Relaxed structures: amorphous Fe82B12Zr6

A learned potential made each cell by melting and quenching, and DFT then relaxed it at 0 K.

A cell of the glass, with its volume free (12 B, 82 Fe and 6 Zr atoms), relaxed in r2SCAN:
100
Lattice="10.5666 0 0 0 10.5666 0 0 0 10.5666" pbc="T T T"
Fe 4.194 1.936 0.212
Fe 1.298 4.304 0.171
Fe 4.701 10.024 0.235
Fe 0.5 7.053 0.335
Fe 9.855 9.226 0.573
Fe 5.949 3.575 0.743
B 7.768 2.387 0.852
Zr 2.15 9.397 0.902
Fe 1.878 2.02 0.986
Fe 9.893 2.812 0.995
Fe 8.072 4.46 1.306
Fe 8.405 7.066 1.384
Fe 5.598 7.792 1.374
Fe 8.45 0.493 1.515
Fe 2.28 5.986 1.614
Fe 4.652 5.651 1.795
Fe 10.222 5.477 1.93
B 6.626 5.988 2.034
Fe 6.398 9.893 1.982
Fe 3.669 3.372 2.066
B 4.3 9.385 2.231
Fe 3.649 0.772 2.443
Fe 5.957 1.658 2.359
Fe 1.236 3.783 2.595
Fe 0.741 7.872 2.66
Fe 9.116 8.886 2.792
Zr 0.154 0.672 2.856
Fe 3.657 7.548 2.932
Fe 8.155 2.433 2.961
Fe 5.95 4.079 3.146
Fe 8.024 5.447 3.399
B 0.995 5.79 3.458
Fe 7.025 7.889 3.506
Fe 9.839 3.879 3.847
Fe 2.51 9.521 3.773
Fe 2.221 2.037 3.892
Fe 7.843 10.541 3.925
Fe 5.237 10.078 4.064
Zr 3.241 4.843 4.191
Fe 4.623 2.387 4.303
Fe 5.633 6.176 4.316
Fe 9.785 6.758 4.342
Fe 1.999 7.226 4.807
B 8.563 8.589 4.797
Fe 0.102 8.906 4.863
Fe 7.444 3.699 4.954
Fe 9.326 1.872 5.09
Fe 4.379 8.081 5.233
Fe 3.415 0.582 5.306
Fe 0.697 5.078 5.375
Fe 0.815 0.404 5.543
Fe 7.738 6.043 5.66
Fe 6.796 8.974 5.814
Fe 5.235 4.329 5.919
Zr 6.488 1.375 5.981
B 4.344 6.214 6.135
Fe 8.993 10.286 6.09
B 9.7 5.948 6.352
Zr 1.206 2.69 6.473
Fe 2.163 9.243 6.469
Fe 9.191 3.927 6.565
Fe 2.57 5.25 6.772
Fe 8.946 7.949 6.823
Fe 4.66 9.763 6.84
Fe 3.954 2.501 6.896
Fe 0.744 7.132 6.912
B 0.109 9.239 6.953
Fe 6.053 6.999 7.111
B 2.891 0.575 7.298
Fe 8.937 1.724 7.544
Fe 6.967 4.006 7.478
Fe 3.36 7.502 7.529
Fe 0.337 4.853 7.938
Fe 0.737 0.39 7.97
Fe 8.483 5.859 8.047
Fe 7.065 10.259 8.073
Fe 4.478 5.423 8.187
B 7.435 8.015 8.421
Fe 4.892 0.766 8.545
B 6.956 1.829 8.457
Fe 2.582 3.723 8.635
Fe 9.271 9.645 8.565
Fe 5.262 3.175 8.93
B 10.551 6.642 8.852
Fe 0.911 8.558 8.919
Fe 3.063 9.635 8.865
Fe 5.373 8.527 8.952
Fe 2.519 1.442 9.14
Fe 0.117 2.751 9.142
Fe 2.032 6.138 9.14
Fe 8.014 3.396 9.535
Fe 9.011 7.586 9.661
Fe 8.709 1.05 9.819
Zr 6.532 6.002 9.95
Fe 9.6 5.16 10.097
Fe 0.385 0.596 10.372
Fe 6.434 1.165 10.412
Fe 3.796 4.628 10.442
Fe 3.751 7.255 10.358
Fe 7.324 9.162 10.378

A cell of the glass, with its volume free (12 B, 82 Fe and 6 Zr atoms), relaxed in r2SCAN:
100
Lattice="10.5574 0 0 0 10.5574 0 0 0 10.5574" pbc="T T T"
Fe 2.093 6.516 0.086
Fe 9.678 9.831 0.348
Zr 7.212 8.48 0.413
Fe 4.635 1.886 0.547
Fe 8.914 5.134 0.454
Fe 10.098 7.188 0.483
Fe 7.416 0.811 0.582
Fe 0.249 2.993 0.85
Fe 6.229 5.598 0.761
Fe 3.56 8.37 0.916
Fe 3.885 4.247 0.978
Fe 5.202 10.101 1.43
Zr 6.861 3.309 1.711
Fe 2.386 2.365 1.776
Fe 1.045 5.142 1.871
Fe 2.788 10.459 1.891
Fe 0.391 0.378 2.047
Fe 1.37 7.985 2.042
B 8.481 10.328 2.023
Fe 9.079 1.782 2.058
Fe 3.305 6.259 2.166
Fe 5.356 7.439 2.277
Fe 9.462 8.644 2.459
Fe 9.444 4.169 2.73
Zr 7.739 6.328 2.846
Fe 6.813 0.907 2.909
Fe 5.152 4.849 2.944
Fe 4.578 2.275 3.073
Fe 7.14 9.005 3.064
Fe 10.236 6.65 3.359
Fe 2.703 4.108 3.513
Fe 0.445 2.312 3.638
Fe 3.383 8.515 3.563
Fe 4.822 10.427 3.819
Fe 8.969 0.166 4.014
Fe 2.586 1.082 4.019
Fe 1.897 6.602 4.07
B 5.476 8.343 4.076
Zr 0.806 9.418 4.315
Fe 0.488 4.658 4.507
Fe 8.713 2.682 4.602
Fe 4.351 6.377 4.603
Fe 8.877 8.147 4.834
Fe 6.65 4.568 4.858
Fe 6.432 1.99 5.017
Fe 4.392 3.701 5.181
Fe 6.782 9.884 5.186
B 3.252 9.982 5.212
Fe 6.677 7.126 5.327
Fe 8.926 5.457 5.359
B 0.078 6.973 5.453
B 8.107 0.894 5.729
Fe 1.91 2.6 5.799
Fe 4.809 8.827 5.853
Fe 2.443 5.015 5.955
Fe 10.286 1.017 6.15
Fe 4.208 1.322 6.053
B 8.034 3.827 6.311
Fe 10.3 3.508 6.538
Zr 2.554 7.716 6.452
Fe 1.818 10.554 6.456
Fe 0.149 8.736 6.828
Fe 8.592 9.769 6.829
Fe 4.677 5.818 7.028
Fe 5.998 3.267 7.089
Fe 7.003 5.557 7.116
Fe 8.922 7.09 7.119
Fe 6.319 0.63 7.242
Fe 0.394 5.736 7.206
Fe 8.31 2.077 7.356
Fe 3.57 3.538 7.462
Fe 3.941 10.06 7.659
B 1.521 3.831 7.79
Zr 6.323 8.314 7.936
Fe 2.151 1.524 8.08
Fe 8.744 4.45 8.295
B 1.87 9.549 8.308
Fe 2.717 5.581 8.522
Fe 0.005 10.54 8.554
Fe 4.502 1.812 8.65
Fe 0.038 2.461 8.784
Fe 0.831 7.49 8.757
Fe 8.173 0.224 9.005
B 9.632 6.29 9.01
Fe 3.21 8.086 8.976
Fe 9.123 8.442 9.048
Fe 6.682 2.376 9.301
Fe 5.13 4.359 9.301
Fe 7.584 6.368 9.387
Fe 5.812 0.037 9.57
Fe 0.465 4.839 9.592
Fe 2.452 3.312 9.797
B 7.223 4.352 9.908
B 4.89 8.859 9.935
Fe 3.392 10.428 9.981
Fe 4.727 6.7 10.073
Fe 8.724 2.89 10.267
B 9.822 1.209 10.416
Fe 1.406 1.047 10.458
Fe 1.324 9.102 10.452

A cell of the glass, with its volume free (12 B, 82 Fe and 6 Zr atoms), relaxed in r2SCAN:
100
Lattice="10.5569 0 0 0 10.5569 0 0 0 10.5569" pbc="T T T"
Fe 8.9 3 0.004
Zr 9.785 5.684 0.064
Fe 0.464 1.288 0.152
Fe 1.957 5.244 0.342
Fe 6.862 4.669 0.372
Fe 6.615 9.311 0.354
Fe 4.409 4.965 0.557
Fe 5.664 7.122 0.696
Fe 2.907 0.969 0.791
B 9.97 10.074 0.969
Fe 6.895 1.801 1.069
Fe 1.776 9.004 1.241
Fe 4.259 9.244 1.159
Fe 0.488 3.437 1.274
B 4.716 1.651 1.462
B 1.249 6.85 1.483
Fe 10.149 8.085 1.54
Fe 7.914 6.891 1.61
Fe 3.096 3.181 1.779
Fe 9.503 1.51 1.984
Fe 3.413 7.064 2.084
Fe 8.053 10.108 2.082
Fe 5.584 3.282 2.409
Zr 8.318 4.027 2.502
B 3.805 4.965 2.558
Fe 6.296 8.406 2.647
Fe 1.654 4.987 2.722
Fe 5.735 5.753 2.75
Fe 5.505 0.263 2.769
Fe 1.424 1.693 2.809
Fe 0.318 10.152 2.893
Fe 10.047 6.013 2.986
Fe 2.797 10 3.265
Fe 7.529 1.547 3.491
Fe 1.266 7.676 3.547
Fe 3.74 1.746 3.628
Zr 8.863 8.509 3.795
Fe 10.516 3.206 4.003
Fe 4.412 8.315 4.045
Fe 7.691 6.259 4.13
Fe 4.373 4.051 4.334
Fe 3.08 6.132 4.263
Fe 9.529 0.638 4.597
Fe 6.8 4.122 4.64
B 0.842 5.424 4.626
B 6.402 7.938 4.629
Fe 6.786 9.985 4.775
Fe 2.117 3.541 4.92
B 8.503 2.628 4.99
Fe 5.865 2.016 5.103
Fe 5.456 6.211 5.216
Fe 4.459 0.142 5.327
Fe 9.823 6.712 5.344
Fe 9.1 4.55 5.358
Fe 0.303 9.09 5.391
Zr 1.72 0.902 5.57
Fe 2.756 8.919 5.618
B 3.872 2.403 5.719
B 3.756 7.135 5.984
B 8.646 9.645 5.983
Fe 1.506 6.951 6.134
Fe 7.884 1.041 6.294
Fe 7.513 7.882 6.275
Fe 5.192 8.618 6.403
Fe 10.154 2.519 6.508
Fe 3.16 5.244 6.503
Fe 5.17 4.048 6.604
Fe 0.586 4.704 6.613
Fe 7.425 5.61 6.742
Fe 7.472 3.167 6.865
Fe 10.032 0.023 7.088
Fe 2.608 2.975 7.452
Fe 5.28 6.499 7.541
Fe 5.024 1.825 7.552
Fe 1.404 9.245 7.608
Fe 3.77 10.289 7.669
Zr 9.716 7.516 7.827
Fe 3.112 7.653 7.92
Zr 7.209 9.869 8.136
Fe 1.38 1.114 8.428
Fe 8.73 4.404 8.44
Fe 9.363 1.653 8.578
Fe 1.478 5.726 8.58
Fe 6.168 4.405 8.722
Fe 3.741 4.872 8.781
Fe 0.389 3.508 9.027
B 3.435 1.359 9.096
Fe 7.022 2.164 9.122
Fe 7.234 6.82 9.181
Fe 5.061 8.494 9.191
Fe 10.438 9.899 9.412
B 5.179 6.189 9.56
Fe 2.701 9.715 9.678
Fe 5.111 0.386 9.947
Fe 2.503 3.072 9.931
Fe 0.974 7.745 9.927
Fe 4.847 2.736 10.262
Fe 3.292 7.227 10.29
Fe 8.771 8.445 10.309
Fe 8.441 0.459 10.417

A cell of the glass, with its volume free (12 B, 82 Fe and 6 Zr atoms), relaxed in r2SCAN:
100
Lattice="10.5703 0 0 0 10.5703 0 0 0 10.5703" pbc="T T T"
Fe 6.78 4.503 0.037
Fe 4.019 7.434 0.041
Fe 10.131 7.708 0.276
Fe 5.259 0.441 0.387
Fe 9.624 4.766 0.548
Fe 7.917 6.682 0.471
Fe 6.326 8.647 0.619
B 5.777 6.329 0.824
Fe 1.708 8.834 1.095
Fe 1.938 0.763 1.197
Fe 10.352 2.308 1.212
Fe 1.168 6.142 1.322
Zr 7.942 0.527 1.418
Fe 5.714 2.573 1.519
Fe 3.994 9.364 1.621
Fe 8.245 3.381 2.042
Zr 2.689 3.682 1.953
Fe 3.571 6.447 2.133
B 0.096 8.069 2.109
Fe 8.489 8.468 2.104
Fe 5.233 4.779 2.201
Fe 10.397 10.307 2.27
Fe 7.394 5.631 2.454
Fe 9.742 6.265 2.669
Fe 5.744 7.441 2.676
Fe 4.003 1.067 2.822
Fe 0.113 4.035 3.027
Fe 6.257 9.742 3.126
Fe 1.846 7.668 3.2
Fe 1.29 1.735 3.306
B 6.663 3.824 3.423
Fe 1.934 10.053 3.365
Fe 9.46 1.752 3.471
Fe 7.064 1.79 3.671
B 3.894 4.996 3.829
Fe 4.806 3.086 4.04
Fe 10.331 8.462 3.988
Fe 4.058 9.315 3.98
Fe 1.893 5.502 4.082
Fe 8.46 10.14 4.168
Fe 8.575 4.185 4.403
Fe 5.89 5.514 4.547
Fe 2.567 3.354 4.661
Fe 3.835 6.997 4.689
Zr 7.97 7.276 4.685
B 5.593 8.056 4.745
Fe 5.396 0.773 4.996
Fe 0.097 0.069 5.142
Fe 10.398 5.895 5.092
Fe 0.207 2.817 5.166
Fe 1.992 8.607 5.421
Fe 6.683 3.31 5.657
Zr 2.651 0.989 5.784
Fe 8.538 1.553 5.817
Fe 6.793 9.422 5.864
Fe 3.963 4.926 6.044
Fe 10.13 8.335 6.213
Fe 4.383 9.281 6.305
Fe 7.43 5.422 6.619
Fe 4.755 2.508 6.659
Fe 5.6 7.078 6.711
B 3.514 7.164 6.655
Fe 9.26 3.712 6.779
Fe 6.534 0.938 7.146
Zr 1.445 4.138 7.145
Fe 1.531 6.961 7.149
Fe 0.084 1.492 7.229
Fe 9.769 6.073 7.343
B 0.051 10.027 7.258
Fe 8.631 10.161 7.502
Fe 7.924 7.714 7.559
Fe 1.948 9.656 7.686
Fe 7.385 3.052 8.032
Fe 5.612 4.686 8.047
B 8.826 1.62 8.229
Fe 6.206 9.235 8.323
Fe 4.38 0.482 8.393
Fe 3.616 3.397 8.4
Fe 3.405 5.933 8.445
Fe 3.934 8.312 8.388
Fe 10.302 8.294 8.48
Fe 2.056 1.602 8.646
Fe 8.309 5.053 8.928
Fe 10.326 3.104 9.128
Fe 6.09 6.801 9.235
B 9.067 6.869 9.263
Fe 7.281 0.579 9.39
Fe 0.523 5.836 9.36
Fe 5.631 2.528 9.478
Fe 1.805 7.833 9.55
Zr 10.441 0.144 9.77
Fe 8.221 8.849 9.775
Fe 1.939 4.045 9.949
B 4.792 9.305 9.981
Fe 2.876 10.02 9.975
Fe 8.294 2.597 10.244
B 2.588 5.934 10.427
B 1.306 2.208 10.454
Fe 4.394 4.774 10.488
Fe 3.558 2.074 10.556
